Relaxed surfaces of Te2O5 (P21)

Miller indices refer to the conventional cell with roughly a = 5.4 Å, b = 4.8 Å, c = 8.0 Å, beta = 104.8°. A slab's termination, or an adsorbate's site, needn't be the most stable one. Unless it was free, the lattice is the bulk crystal's, which may come from another functional.

A (001) slab (20 O and 8 Te atoms), relaxed in r2SCAN:
28
Lattice="4.7295 0 0 0 5.4107 0 0 0 29.6749" pbc="T T F"
O 2.343 0.387 7.096
Te 0.834 5.299 7.9
O 0.841 1.296 9.242
O 1.463 3.954 9.169
O 3.542 5.33 10.149
O 3.529 2.65 10.188
Te 4.679 1.295 10.94
Te 2.334 3.979 10.85
O 1.164 2.645 11.601
O 1.191 5.351 11.627
O 3.844 1.308 12.612
O 3.216 4.037 12.558
Te 2.89 5.41 13.863
O 4.541 5.122 14.699
O 2.176 3.781 14.976
Te 0.525 3.494 15.812
O 1.479 2.185 17.063
O 0.851 4.867 17.117
O 3.556 3.552 18.048
O 3.529 0.848 18.074
Te 2.315 2.198 18.735
Te 4.699 4.925 18.825
O 1.164 0.843 19.487
O 1.178 3.573 19.526
O 3.205 2.196 20.433
O 3.827 4.95 20.506
Te 3.199 3.605 21.775
O 4.708 3.106 22.579

A (100) slab (20 O and 8 Te atoms), relaxed in r2SCAN:
28
Lattice="4.7295 0 0 0 8.0297 0 0 0 25.0919" pbc="T T F"
O 2.95 7.599 6.922
O 1.425 1.39 8.213
Te 2.447 7.869 8.6
O 3.263 6.143 9.081
Te 0.593 2.914 9.211
O 2.266 3.739 9.366
O 3.629 0.817 9.751
O 1.187 7.298 9.981
O 4.61 4.3 10.647
Te 2.954 5.172 10.691
O 0.962 1.899 10.817
Te 0.063 0.279 11.266
O 3.915 6.73 11.67
O 3.706 1.367 12.444
O 1.341 7.955 12.648
O 1.55 2.592 13.422
Te 2.428 1.013 13.826
O 3.327 7.423 14.275
Te 0.589 4.15 14.401
O 2.245 5.022 14.444
O 3.551 2.024 15.111
O 1.264 0.475 15.341
O 4.631 5.583 15.726
Te 2.957 6.408 15.881
O 0.898 3.179 16.01
Te 0.082 1.453 16.492
O 3.789 7.932 16.879
O 0.585 1.723 18.17

A (102) slab (40 O and 16 Te atoms), relaxed in r2SCAN:
56
Lattice="4.7295 0 0 0 14.9361 0 0 0 24.9978" pbc="T T F"
O 2.23 12.569 6.544
Te 0.716 11.776 7.048
O 1.706 5.479 7.234
O 1.343 9.951 7.422
Te 0.047 6.772 7.582
O 3.396 8.28 7.648
O 1.92 4.191 7.821
O 3.959 5.785 8.925
O 1.076 7.653 8.931
Te 2.296 9.166 8.886
O 0.794 12.327 8.916
O 3.509 10.684 8.976
O 2.151 2.315 9.524
Te 2.758 4.264 9.612
O 4.466 3.46 9.772
Te 0.474 1.545 9.961
O 1.172 9.961 10.266
O 1.433 14.711 10.309
O 3.192 8.317 10.366
Te 4.633 11.461 10.383
O 3.467 12.997 10.455
O 1.094 12.274 11.661
Te 2.267 13.81 11.711
O 0.761 2.011 11.8
O 3.802 10.577 11.809
O 3.53 0.366 11.859
Te 2.88 8.793 12.19
O 2.178 6.818 12.268
O 4.543 8.118 12.729
Te 0.516 6.143 12.808
O 1.165 14.571 13.139
O 1.438 4.359 13.189
O 3.126 12.925 13.197
Te 4.631 1.126 13.287
O 3.459 2.663 13.337
O 1.102 1.939 14.543
Te 2.268 3.475 14.615
O 0.827 6.619 14.632
O 3.798 0.225 14.689
O 3.537 4.975 14.731
Te 2.838 13.392 15.037
O 2.102 11.476 15.225
Te 0.393 10.673 15.386
O 4.515 12.621 15.474
O 1.144 4.252 16.022
O 3.159 2.609 16.082
Te 4.661 5.77 16.112
O 3.441 7.283 16.067
O 1.595 9.151 16.072
O 4.285 10.745 17.177
O 1.031 6.656 17.35
Te 2.412 8.164 17.416
O 3.708 4.985 17.576
O 4.07 9.457 17.763
Te 3.081 3.16 17.949
O 4.595 2.367 18.454

A (101) slab (60 O and 24 Te atoms), relaxed in r2SCAN with the first 30 atoms held:
84
Lattice="9.4591 0 0 0 10.7007 0 0 0 26.0879" pbc="T T F"
O 0.903 2.068 11.073
O 5.632 2.068 11.073
O 3.267 8.633 11.382
O 7.997 8.633 11.382
O 1.224 10.15 11.74
O 5.954 10.15 11.74
Te 4.719 0.875 12.279
Te 9.448 0.875 12.279
O 3.583 2.379 12.716
O 8.312 2.379 12.716
O 2.166 6.669 12.762
O 6.896 6.669 12.762
O 1.508 4.037 12.975
O 6.238 4.037 12.975
Te 0.526 5.842 13.134
Te 5.256 5.842 13.134
Te 2.891 8.564 13.263
Te 7.62 8.564 13.263
O 3.873 10.369 13.422
O 8.602 10.369 13.422
O 4.531 7.737 13.635
O 9.261 7.737 13.635
O 1.218 1.327 13.681
O 5.947 1.327 13.681
Te 2.354 2.83 14.118
Te 7.083 2.83 14.118
O 3.589 4.257 14.657
O 8.318 4.257 14.657
O 0.903 5.773 15.015
O 5.632 5.773 15.015
O 8.077 4.844 7.05
O 5.466 7.21 7.32
O 2.547 5.477 7.947
O 2.663 6.903 7.918
Te 0.151 7.952 8.318
O 6.889 2.957 8.749
O 8.182 9.169 8.725
O 2.068 3.016 8.803
Te 7.765 4.816 8.802
Te 4.495 7.535 8.77
O 3.514 9.203 8.778
O 1.486 0.26 8.993
O 6.225 0.252 9.009
Te 0.445 2.133 9.198
Te 5.274 2.107 9.163
O 9.097 6.405 9.16
O 4.433 3.909 9.531
O 9.155 3.922 9.756
Te 2.765 4.696 9.762
O 6.584 5.59 9.88
O 5.828 8.299 9.916
O 1.159 8.355 9.862
O 3.936 6.378 10.13
Te 2.351 9.848 10.202
Te 7.044 9.767 10.179
O 8.34 0.504 10.679
O 3.592 0.554 10.69
O 3.272 1.646 15.342
O 7.986 1.652 15.372
O 1.237 3.195 15.714
O 5.966 3.177 15.725
O 6.571 8.004 16.08
Te 4.717 4.601 16.215
Te 9.407 4.609 16.221
O 8.302 6.123 16.549
O 3.48 6.152 16.469
O 1.756 10.548 16.509
Te 5.195 9.492 16.594
O 6.796 10.482 16.819
O 1.76 8.062 17.149
Te 2.811 1.509 17.202
Te 7.518 1.581 17.242
O 8.578 3.445 17.405
O 3.848 3.476 17.413
O 4.331 0.505 17.57
O 5.801 5.415 17.578
Te 6.99 7.033 17.636
O 1.119 5.222 17.684
O 9.111 0.736 17.827
Te 0.687 9.715 17.851
Te 2.449 6.552 17.977
O 8.697 8.616 17.988
O 5.105 8.443 18.128
O 1.576 9.999 19.364
